Relaxed structures from a DFT study of V on Ir's site at the intrinsic stacking fault on (111) in Ir (Fm-3m)

They can include metastable forms and reference structures, such as a clean host or a free molecule. Learned potentials proposed many of the starting structures, and made any amorphous part.

A guest at one site (Ir131V), relaxed in r2SCAN:
132
Lattice="8.1569 -4.7094 0 0 9.4187 0 0 0 24.4309" pbc="T T T"
Ir 5.438 -3.139 2.216
Ir 1.359 -0.784 2.217
Ir 4.082 -0.787 2.22
Ir 6.797 -0.785 2.216
Ir 0.001 1.569 2.217
Ir 2.718 1.569 2.217
Ir 5.438 1.57 2.216
Ir 1.359 3.928 2.22
Ir 4.079 3.924 2.216
Ir 6.794 3.923 2.22
Ir 0 6.279 2.216
Ir 2.719 6.279 2.216
Ir 6.799 -3.924 4.438
Ir 2.718 -1.568 4.438
Ir 5.438 -1.57 4.44
Ir 1.359 0.785 4.444
Ir 4.077 0.785 4.438
Ir 6.797 0.785 4.438
Ir 0.001 3.138 4.438
Ir 2.718 3.138 4.438
Ir 5.438 3.14 4.44
Ir 1.359 5.494 4.44
Ir 4.078 5.494 4.438
Ir 0.001 7.85 4.438
Ir 6.786 -2.348 6.645
Ir 4.09 2.361 6.645
Ir 1.359 7.051 6.645
Ir 4.075 -2.354 6.667
Ir 0.003 0.002 6.671
Ir 2.716 0.002 6.671
Ir 5.436 0.002 6.667
Ir 1.359 2.351 6.671
Ir 6.8 2.356 6.667
Ir -0.001 4.706 6.667
Ir 2.72 4.706 6.667
Ir 5.44 4.712 6.667
Ir 5.443 -3.137 8.881
Ir 1.359 -0.761 8.915
Ir 4.074 -0.782 8.882
Ir 6.797 -0.79 8.881
Ir 0.021 1.558 8.915
Ir 2.698 1.558 8.915
Ir 5.433 1.572 8.881
Ir 1.359 3.919 8.882
Ir 4.078 3.919 8.881
Ir 6.802 3.927 8.882
Ir 0.005 6.282 8.881
Ir 2.714 6.282 8.881
Ir 6.824 -3.928 11.09
Ir 5.436 -1.569 11.089
Ir 2.709 -1.545 11.09
V 1.359 0.785 11.123
Ir 4.052 0.781 11.09
Ir 6.797 0.785 11.09
Ir 0.016 3.118 11.09
Ir 2.703 3.118 11.09
Ir 5.44 3.14 11.089
Ir 1.359 5.492 11.089
Ir 4.078 5.494 11.09
Ir 0.01 7.874 11.09
Ir 5.44 -3.141 13.327
Ir 1.359 -0.782 13.288
Ir 4.079 -0.785 13.331
Ir 6.8 -0.786 13.327
Ir 0.003 1.568 13.288
Ir 2.716 1.568 13.288
Ir 5.435 1.569 13.327
Ir 1.359 3.926 13.331
Ir 4.076 3.923 13.327
Ir 6.796 3.924 13.331
Ir 0 6.282 13.327
Ir 2.719 6.282 13.327
Ir 2.721 -1.566 15.541
Ir 5.442 -1.572 15.543
Ir 1.359 0.785 15.531
Ir 4.076 0.781 15.541
Ir 6.797 0.785 15.541
Ir 0.004 3.139 15.541
Ir 2.715 3.139 15.541
Ir 5.434 3.137 15.543
Ir 8.155 3.144 15.541
Ir 1.359 5.498 15.543
Ir 4.078 5.494 15.541
Ir 6.8 5.491 15.541
Ir 4.079 -2.355 17.758
Ir 6.799 -2.355 17.758
Ir 0.001 0.001 17.755
Ir 2.718 0.001 17.755
Ir 5.438 -0.001 17.758
Ir 1.359 2.353 17.755
Ir 4.077 2.354 17.758
Ir 6.797 2.355 17.758
Ir 0 4.71 17.758
Ir 2.719 4.71 17.758
Ir 5.437 4.709 17.758
Ir 1.359 7.065 17.758
Ir 5.437 -3.138 19.982
Ir 1.359 -0.784 19.984
Ir 4.078 -0.785 19.983
Ir 6.796 -0.785 19.982
Ir 0.001 1.569 19.984
Ir 2.718 1.569 19.984
Ir 5.439 1.571 19.982
Ir 1.359 3.924 19.983
Ir 4.08 3.925 19.982
Ir 6.798 3.925 19.983
Ir 0.001 6.278 19.982
Ir 2.718 6.278 19.982
Ir 6.798 -3.924 22.205
Ir 2.719 -1.57 22.205
Ir 5.437 -1.569 22.205
Ir 1.359 0.785 22.203
Ir 4.078 0.785 22.205
Ir 6.797 0.785 22.204
Ir 0 3.139 22.205
Ir 2.719 3.139 22.205
Ir 5.438 3.14 22.205
Ir 1.359 5.494 22.205
Ir 4.078 5.494 22.204
Ir 0 7.849 22.205
Ir 4.079 -2.355 24.426
Ir 6.798 -2.355 24.426
Ir 0.001 0.001 24.426
Ir 2.718 0.001 24.426
Ir 5.438 0 24.426
Ir 1.359 2.354 24.426
Ir 4.078 2.355 24.426
Ir 6.797 2.355 24.426
Ir 0 4.709 24.426
Ir 2.719 4.709 24.426
Ir 5.438 4.709 24.426
Ir 1.359 7.064 24.426

A guest at one site (Ir131V), relaxed in r2SCAN:
132
Lattice="8.1569 -4.7094 0 0 9.4187 0 0 0 24.4309" pbc="T T T"
Ir 5.439 -0.001 -0.001
Ir 2.719 4.711 -0.001
Ir 8.155 4.709 -0.001
Ir 5.438 -3.14 2.218
Ir 1.359 -0.785 2.215
Ir 4.079 -0.785 2.215
Ir 6.799 -0.786 2.22
Ir 0 1.57 2.215
Ir 2.719 1.57 2.222
Ir 5.438 1.57 2.215
Ir 1.36 3.925 2.215
Ir 4.078 3.925 2.215
Ir 6.796 3.924 2.22
Ir 0 6.279 2.218
Ir 2.719 6.281 2.22
Ir 6.801 -3.922 4.44
Ir 5.434 -1.568 4.44
Ir 8.15 -1.566 4.424
Ir 1.363 0.787 4.442
Ir 4.075 0.787 4.442
Ir 6.794 0.787 4.44
Ir 2.719 3.136 4.442
Ir 5.444 3.143 4.424
Ir 1.359 5.49 4.44
Ir 4.079 5.49 4.44
Ir 2.719 7.841 4.424
Ir 0.004 7.85 4.44
Ir 6.798 -2.353 6.665
Ir 0.001 0.001 6.666
Ir 2.719 0.017 6.682
Ir 5.437 0.001 6.666
Ir 8.155 -0.001 6.665
Ir 1.374 2.346 6.682
Ir 4.064 2.346 6.682
Ir 6.797 2.357 6.665
Ir 2.719 4.708 6.666
Ir 5.44 4.708 6.665
Ir 1.361 7.063 6.665
Ir 4.076 7.063 6.665
Ir 5.438 -3.14 8.877
Ir 6.798 -0.785 8.874
Ir 1.382 -0.749 8.875
Ir 4.056 -0.749 8.875
Ir 0.042 1.571 8.875
V 2.719 1.57 8.916
Ir 5.396 1.571 8.875
Ir 1.379 3.888 8.875
Ir 4.059 3.888 8.875
Ir 6.797 3.924 8.874
Ir 0 6.279 8.877
Ir 2.719 6.28 8.874
Ir 2.719 -1.568 11.086
Ir 5.439 -1.568 11.083
Ir 1.366 0.789 11.059
Ir 4.072 0.789 11.059
Ir 6.796 0.783 11.083
Ir 0.001 3.139 11.086
Ir 2.719 3.132 11.059
Ir 5.437 3.139 11.086
Ir 8.156 3.141 11.083
Ir 1.361 5.494 11.083
Ir 4.077 5.494 11.083
Ir 6.798 5.493 11.083
Ir 5.438 -3.14 13.329
Ir 8.155 -3.138 13.33
Ir 4.078 -0.788 13.33
Ir 6.796 -0.784 13.332
Ir 2.719 1.57 13.317
Ir 5.44 1.572 13.33
Ir 1.357 3.925 13.33
Ir 4.081 3.925 13.33
Ir 6.799 3.925 13.332
Ir 0 6.279 13.329
Ir 2.719 6.277 13.332
Ir 1.36 8.631 13.33
Ir 6.799 -3.923 15.543
Ir 5.436 -1.569 15.543
Ir 1.361 0.786 15.54
Ir 4.077 0.786 15.54
Ir 6.796 0.786 15.543
Ir 2.719 3.138 15.54
Ir 1.359 5.492 15.543
Ir 4.079 5.492 15.543
Ir 0.002 7.85 15.543
Ir 2.719 -1.57 15.551
Ir 0 3.14 15.551
Ir 5.438 3.14 15.551
Ir 4.078 -2.354 17.76
Ir 6.798 -2.355 17.76
Ir 0 0 17.759
Ir 2.719 0.002 17.76
Ir 5.438 0 17.759
Ir 1.361 2.354 17.76
Ir 4.077 2.354 17.76
Ir 6.797 2.354 17.76
Ir 0 4.709 17.76
Ir 2.719 4.709 17.759
Ir 5.438 4.709 17.76
Ir 1.359 7.064 17.76
Ir 5.438 -3.14 19.984
Ir 1.36 -0.785 19.986
Ir 4.078 -0.785 19.986
Ir 6.797 -0.785 19.986
Ir 0 1.57 19.986
Ir 2.719 1.57 19.985
Ir 5.438 1.57 19.986
Ir 1.359 3.925 19.986
Ir 4.079 3.925 19.986
Ir 6.798 3.925 19.986
Ir 0 6.279 19.984
Ir 2.719 6.278 19.986
Ir 6.798 -3.924 22.207
Ir 2.719 -1.57 22.206
Ir 5.438 -1.57 22.207
Ir 1.36 0.785 22.205
Ir 4.078 0.785 22.205
Ir 6.797 0.785 22.207
Ir 0 3.14 22.206
Ir 2.719 3.139 22.205
Ir 5.438 3.14 22.206
Ir 1.36 5.494 22.207
Ir 4.078 5.494 22.207
Ir 0 7.849 22.207
Ir 4.078 -2.355 24.426
Ir 6.797 -2.355 24.426
Ir 2.719 0.001 24.427
Ir 1.36 2.354 24.427
Ir 4.078 2.354 24.427
Ir 6.798 2.355 24.426
Ir 0 4.709 24.426
Ir 5.438 4.709 24.426
Ir 1.359 7.064 24.426

A guest at one site (Ir131V), relaxed in r2SCAN:
132
Lattice="8.1569 -4.7094 0 0 9.4187 0 0 0 24.4309" pbc="T T T"
Ir 4.079 -2.355 -0.002
Ir 0 0 0.002
Ir 4.078 2.355 -0.002
Ir 0 4.71 -0.002
Ir 5.43 -3.135 2.202
Ir 1.356 -0.783 2.221
Ir 4.075 -0.782 2.22
Ir 6.797 -0.789 2.22
Ir 0 1.566 2.221
Ir 2.727 1.574 2.202
Ir 5.442 1.571 2.22
Ir 1.36 3.92 2.22
Ir 4.082 3.927 2.22
Ir 6.801 3.926 2.221
Ir 0 6.27 2.202
Ir 2.715 6.28 2.22
Ir 2.718 -1.569 4.44
Ir 5.435 -1.573 4.439
Ir 4.077 0.789 4.439
Ir 6.801 0.784 4.439
Ir 0 3.139 4.44
Ir 2.721 3.137 4.439
Ir 5.439 3.14 4.44
Ir 1.356 5.494 4.439
Ir 4.08 5.498 4.439
Ir 6.814 -3.934 4.461
Ir 1.343 0.775 4.461
Ir 0 7.868 4.461
Ir 4.078 -2.354 6.659
Ir 6.815 -2.387 6.658
V 0 0 6.656
Ir 2.683 0.001 6.658
Ir 5.438 0 6.659
Ir 1.342 2.323 6.658
Ir 4.079 2.355 6.659
Ir 6.816 2.386 6.658
Ir 0 4.708 6.659
Ir 2.719 4.709 6.659
Ir 5.474 4.71 6.658
Ir 1.341 7.095 6.658
Ir 1.339 -0.773 8.845
Ir 0 1.546 8.845
Ir 6.818 3.936 8.845
Ir 5.439 -3.14 8.867
Ir 4.076 -0.787 8.869
Ir 6.801 -0.786 8.869
Ir 2.718 1.569 8.867
Ir 5.437 1.573 8.869
Ir 1.356 3.923 8.869
Ir 4.081 3.922 8.869
Ir 0 6.28 8.867
Ir 2.72 6.283 8.869
Ir 6.799 -3.925 11.081
Ir 2.725 -1.573 11.103
Ir 5.441 -1.571 11.082
Ir 1.358 0.784 11.081
Ir 4.076 0.783 11.082
Ir 6.797 0.788 11.082
Ir 0 3.146 11.103
Ir 2.716 3.139 11.082
Ir 5.432 3.136 11.103
Ir 1.36 5.497 11.082
Ir 4.081 5.492 11.082
Ir 0 7.851 11.081
Ir 5.436 -3.139 13.333
Ir 1.361 -0.786 13.328
Ir 4.078 -0.784 13.333
Ir 6.797 -0.786 13.333
Ir 0 1.571 13.328
Ir 2.721 1.571 13.333
Ir 5.439 1.57 13.333
Ir 1.36 3.924 13.333
Ir 4.079 3.925 13.333
Ir 6.796 3.924 13.328
Ir 0 6.277 13.333
Ir 2.718 6.28 13.333
Ir 6.799 -3.925 15.545
Ir 2.719 -1.57 15.548
Ir 5.438 -1.57 15.547
Ir 1.358 0.784 15.545
Ir 4.078 0.785 15.547
Ir 6.798 0.785 15.547
Ir 0 3.14 15.548
Ir 2.719 3.139 15.547
Ir 5.438 3.139 15.548
Ir 1.359 5.495 15.547
Ir 4.079 5.494 15.547
Ir 0 7.851 15.545
Ir 4.078 -2.355 17.763
Ir 6.798 -2.355 17.763
Ir 0 0 17.761
Ir 2.718 0 17.763
Ir 5.438 0 17.761
Ir 1.359 2.354 17.763
Ir 4.079 2.355 17.763
Ir 6.798 2.355 17.763
Ir 0 4.709 17.763
Ir 2.719 4.709 17.761
Ir 5.439 4.71 17.763
Ir 1.359 7.065 17.763
Ir 5.437 -3.139 19.986
Ir 1.359 -0.785 19.986
Ir 4.079 -0.785 19.988
Ir 6.798 -0.784 19.988
Ir 0 1.569 19.986
Ir 2.719 1.57 19.986
Ir 5.437 1.57 19.988
Ir 1.359 3.925 19.988
Ir 4.078 3.924 19.988
Ir 6.798 3.925 19.986
Ir 0 6.279 19.986
Ir 2.719 6.279 19.988
Ir 6.798 -3.925 22.207
Ir 2.721 -1.571 22.21
Ir 5.437 -1.57 22.206
Ir 1.358 0.784 22.207
Ir 4.079 0.785 22.206
Ir 6.798 0.784 22.206
Ir 0 3.142 22.21
Ir 2.72 3.14 22.206
Ir 5.436 3.139 22.21
Ir 1.359 5.494 22.206
Ir 4.078 5.495 22.206
Ir 0 7.85 22.207
Ir 6.798 -2.355 24.426
Ir 2.718 0 24.426
Ir 5.438 0 24.428
Ir 1.359 2.354 24.426
Ir 6.798 2.355 24.426
Ir 2.719 4.709 24.428
Ir 5.438 4.709 24.426
Ir 1.359 7.065 24.426

A guest at one site (Ir131V), relaxed in r2SCAN:
132
Lattice="8.1569 -4.7094 0 0 9.4187 0 0 0 24.4309" pbc="T T T"
Ir 6.799 -2.352 -0.001
Ir 0.001 0 0.001
Ir 2.719 0.019 0.022
Ir 5.437 0 0.001
Ir 8.155 -0.003 -0.001
Ir 1.376 2.345 0.022
Ir 4.062 2.345 0.022
Ir 6.795 2.358 -0.001
Ir 2.719 4.709 0.001
Ir 5.439 4.706 -0.001
Ir 1.363 7.064 -0.001
Ir 4.075 7.064 -0.001
Ir 5.438 -3.14 2.215
Ir 1.378 -0.753 2.215
Ir 4.06 -0.753 2.215
Ir 6.798 -0.785 2.215
Ir 0.037 1.57 2.215
V 2.719 1.57 2.215
Ir 5.401 1.57 2.215
Ir 1.378 3.892 2.215
Ir 4.06 3.892 2.215
Ir 6.797 3.924 2.215
Ir 0 6.279 2.215
Ir 2.719 6.279 2.215
Ir 2.719 -1.569 4.429
Ir 5.44 -1.567 4.431
Ir 1.376 0.794 4.408
Ir 4.062 0.794 4.408
Ir 6.796 0.782 4.431
Ir 0.001 3.139 4.429
Ir 2.719 3.121 4.408
Ir 5.437 3.139 4.429
Ir 8.155 3.142 4.431
Ir 1.363 5.495 4.431
Ir 4.075 5.495 4.431
Ir 6.799 5.491 4.431
Ir 4.079 -2.35 6.654
Ir 6.801 -2.357 6.654
Ir 2.719 0.003 6.652
Ir 5.446 -0.005 6.672
Ir 1.362 2.353 6.652
Ir 4.076 2.353 6.652
Ir 6.794 2.352 6.654
Ir 0.004 4.708 6.654
Ir 2.719 4.719 6.672
Ir 5.434 4.708 6.654
Ir 8.149 4.705 6.672
Ir 1.359 7.068 6.654
Ir 5.438 -3.14 8.872
Ir 1.36 -0.785 8.874
Ir 4.078 -0.785 8.874
Ir 6.798 -0.785 8.871
Ir 0 1.57 8.874
Ir 2.719 1.57 8.865
Ir 5.437 1.57 8.874
Ir 1.359 3.924 8.874
Ir 4.078 3.924 8.874
Ir 6.797 3.924 8.871
Ir 0 6.279 8.872
Ir 2.719 6.28 8.871
Ir 6.798 -3.925 11.087
Ir 5.438 -1.569 11.087
Ir 8.155 -1.569 11.084
Ir 1.361 0.786 11.085
Ir 4.077 0.786 11.085
Ir 6.797 0.784 11.087
Ir 2.719 3.138 11.085
Ir 5.44 3.141 11.084
Ir 1.36 5.494 11.087
Ir 4.078 5.494 11.087
Ir 0 7.849 11.087
Ir 2.719 7.847 11.084
Ir 5.438 -3.14 13.333
Ir 1.359 -0.785 13.333
Ir 4.079 -0.785 13.333
Ir 6.797 -0.784 13.335
Ir 0 1.569 13.333
Ir 2.719 1.57 13.331
Ir 5.438 1.569 13.333
Ir 1.36 3.925 13.333
Ir 4.078 3.925 13.333
Ir 6.798 3.925 13.335
Ir 0 6.279 13.333
Ir 2.719 6.278 13.335
Ir 6.797 -3.925 15.549
Ir 2.719 -1.57 15.548
Ir 5.438 -1.57 15.549
Ir 1.36 0.785 15.547
Ir 4.078 0.785 15.547
Ir 6.798 0.785 15.549
Ir 0 3.14 15.548
Ir 2.719 3.139 15.547
Ir 5.438 3.14 15.548
Ir 1.36 5.495 15.549
Ir 4.078 5.495 15.549
Ir 0 7.849 15.549
Ir 4.078 -2.355 17.762
Ir 6.797 -2.354 17.762
Ir 2.719 0.001 17.763
Ir 5.44 -0.001 17.766
Ir 1.36 2.354 17.763
Ir 4.078 2.354 17.763
Ir 6.797 2.356 17.762
Ir -0.001 4.709 17.762
Ir 2.719 4.712 17.766
Ir 5.439 4.709 17.762
Ir 8.155 4.708 17.766
Ir 1.36 7.064 17.762
Ir 5.438 -3.14 19.988
Ir 1.359 -0.785 19.986
Ir 4.079 -0.785 19.986
Ir 6.797 -0.785 19.99
Ir 0 1.57 19.986
Ir 2.719 1.57 19.994
Ir 5.438 1.57 19.986
Ir 1.36 3.924 19.986
Ir 4.078 3.924 19.986
Ir 6.797 3.924 19.99
Ir 0 6.279 19.988
Ir 2.719 6.279 19.99
Ir 6.801 -3.922 22.211
Ir 5.434 -1.568 22.211
Ir 8.149 -1.565 22.193
Ir 1.363 0.787 22.213
Ir 4.075 0.787 22.213
Ir 6.794 0.787 22.211
Ir 2.719 3.136 22.213
Ir 5.446 3.144 22.193
Ir 1.359 5.49 22.211
Ir 4.079 5.49 22.211
Ir 2.719 7.84 22.193
Ir 0.004 7.851 22.211

A guest at one site (Ir131V), relaxed in r2SCAN:
132
Lattice="8.1569 -4.7094 0 0 9.4187 0 0 0 24.4309" pbc="T T T"
Ir 5.439 -3.14 2.209
Ir 1.343 -0.775 2.188
Ir 4.077 -0.788 2.211
Ir 6.801 -0.785 2.211
Ir 0 1.55 2.188
Ir 2.718 1.569 2.209
Ir 5.436 1.573 2.211
Ir 1.356 3.925 2.211
Ir 4.08 3.921 2.211
Ir 6.814 3.934 2.188
Ir 0 6.28 2.209
Ir 2.721 6.282 2.211
Ir 6.8 -3.926 4.428
Ir 2.727 -1.575 4.448
Ir 5.442 -1.571 4.43
Ir 1.356 0.783 4.428
Ir 4.075 0.782 4.43
Ir 6.797 0.789 4.43
Ir 0 3.149 4.448
Ir 2.715 3.138 4.43
Ir 5.429 3.135 4.448
Ir 1.36 5.498 4.43
Ir 4.082 5.492 4.43
Ir 0 7.852 4.428
Ir 4.077 -2.354 6.656
Ir 6.797 -2.355 6.659
Ir 0 0 6.651
Ir 2.719 0 6.659
Ir 5.438 0 6.657
Ir 1.359 2.355 6.659
Ir 4.08 2.355 6.656
Ir 6.797 2.355 6.659
Ir 0 4.708 6.656
Ir 2.719 4.709 6.657
Ir 5.438 4.709 6.659
Ir 1.359 7.064 6.659
Ir 5.436 -3.138 8.869
Ir 1.359 -0.784 8.872
Ir 4.079 -0.785 8.874
Ir 6.798 -0.784 8.874
Ir 0 1.569 8.872
Ir 2.721 1.571 8.869
Ir 5.437 1.57 8.874
Ir 1.359 3.925 8.874
Ir 4.078 3.924 8.874
Ir 6.798 3.925 8.872
Ir 0 6.277 8.869
Ir 2.719 6.279 8.874
Ir 6.798 -3.925 11.087
Ir 2.718 -1.569 11.088
Ir 5.438 -1.57 11.086
Ir 1.359 0.785 11.087
Ir 4.078 0.785 11.086
Ir 6.798 0.785 11.086
Ir 0 3.139 11.088
Ir 2.719 3.139 11.086
Ir 5.439 3.14 11.088
Ir 1.359 5.494 11.086
Ir 4.079 5.494 11.086
Ir 0 7.85 11.087
Ir 5.439 -3.14 13.333
Ir 1.359 -0.785 13.334
Ir 4.078 -0.785 13.335
Ir 6.798 -0.785 13.335
Ir 0 1.569 13.334
Ir 2.718 1.569 13.333
Ir 5.438 1.57 13.335
Ir 1.359 3.924 13.335
Ir 4.079 3.924 13.335
Ir 6.798 3.925 13.334
Ir 0 6.28 13.333
Ir 2.719 6.279 13.335
Ir 6.798 -3.925 15.549
Ir 5.437 -1.57 15.547
Ir 1.359 0.784 15.549
Ir 4.079 0.785 15.547
Ir 6.798 0.784 15.547
Ir 2.719 3.14 15.547
Ir 1.359 5.494 15.547
Ir 4.078 5.495 15.547
Ir 0 7.85 15.549
Ir 2.721 -1.571 15.552
Ir 0 3.142 15.552
Ir 5.436 3.138 15.552
Ir 4.08 -2.355 17.766
Ir 6.797 -2.355 17.762
Ir 0 0 17.77
Ir 2.719 0 17.762
Ir 5.438 0 17.764
Ir 1.359 2.355 17.762
Ir 4.077 2.354 17.766
Ir 6.797 2.355 17.762
Ir 0 4.711 17.766
Ir 2.719 4.709 17.764
Ir 5.438 4.709 17.762
Ir 1.359 7.064 17.762
Ir 5.429 -3.135 19.973
Ir 1.356 -0.783 19.994
Ir 4.075 -0.782 19.992
Ir 6.797 -0.789 19.992
Ir 0 1.566 19.994
Ir 2.727 1.575 19.973
Ir 5.442 1.571 19.992
Ir 1.36 3.92 19.992
Ir 4.082 3.927 19.992
Ir 6.8 3.926 19.994
Ir 0 6.269 19.973
Ir 2.715 6.281 19.992
Ir 6.814 -3.934 22.233
Ir 2.718 -1.569 22.212
Ir 5.436 -1.573 22.21
Ir 1.343 0.775 22.233
Ir 4.077 0.788 22.21
Ir 6.801 0.785 22.21
Ir 0 3.139 22.212
Ir 2.721 3.136 22.21
Ir 5.439 3.14 22.212
Ir 1.356 5.494 22.21
Ir 4.08 5.498 22.21
Ir 0 7.868 22.233
Ir 4.078 -2.355 24.426
Ir 6.816 -2.387 24.426
V 0 0 24.426
Ir 2.682 0 24.426
Ir 5.438 0 24.426
Ir 1.341 2.322 24.426
Ir 4.078 2.355 24.426
Ir 6.816 2.387 24.426
Ir 0 4.709 24.426
Ir 2.719 4.709 24.426
Ir 5.475 4.709 24.426
Ir 1.341 7.096 24.426
